Relaxed structures: ZnSe/MgS on ZnS0.75Se0.25(001)

Each layer is strained to the substrate's lattice, and an alloy is one quasirandom cell.

Bulk ZnSe, strained in its (001) plane (ZnSe), relaxed in r2SCAN+rVV10:
{"group": "I-4m2", "cell": {"a": 3.847, "c": 5.884}, "sites": [["Se", "2d", 0, 0.5, 0.75], ["Zn", "2a", 0, 0, 0]]}

Bulk MgS, strained in its (001) plane (MgS), relaxed in r2SCAN+rVV10:
{"group": "I-4m2", "cell": {"a": 3.847, "c": 5.927}, "sites": [["Mg", "2a", 0, 0, 0], ["S", "2d", 0, 0.5, 0.75]]}

A superlattice of the two layers (6 Mg, 6 S, 6 Se and 6 Zn atoms), relaxed in r2SCAN:
24
Lattice="3.8467 0 0 0 3.8467 0 0 0 35.4173" pbc="T T T"
Zn 0 0 0.718
Se 1.923 0 2.194
Zn 1.923 1.923 3.667
Se 0 1.923 5.141
Zn 0 0 6.615
Se 1.923 0 8.088
Zn 1.923 1.923 9.561
Se 0 1.923 11.035
Zn 0 0 12.508
Se 1.923 0 13.982
Zn 1.923 1.923 15.456
Se 0 1.923 16.93
Mg 0 0 18.55
S 1.923 0 20.03
Mg 1.923 1.923 21.507
S 0 1.923 22.985
Mg 0 0 24.462
S 1.923 0 25.94
Mg 1.923 1.923 27.418
S 0 1.923 28.896
Mg 0 0 30.375
S 1.923 0 31.852
Mg 1.923 1.923 33.329
S 0 1.923 34.804
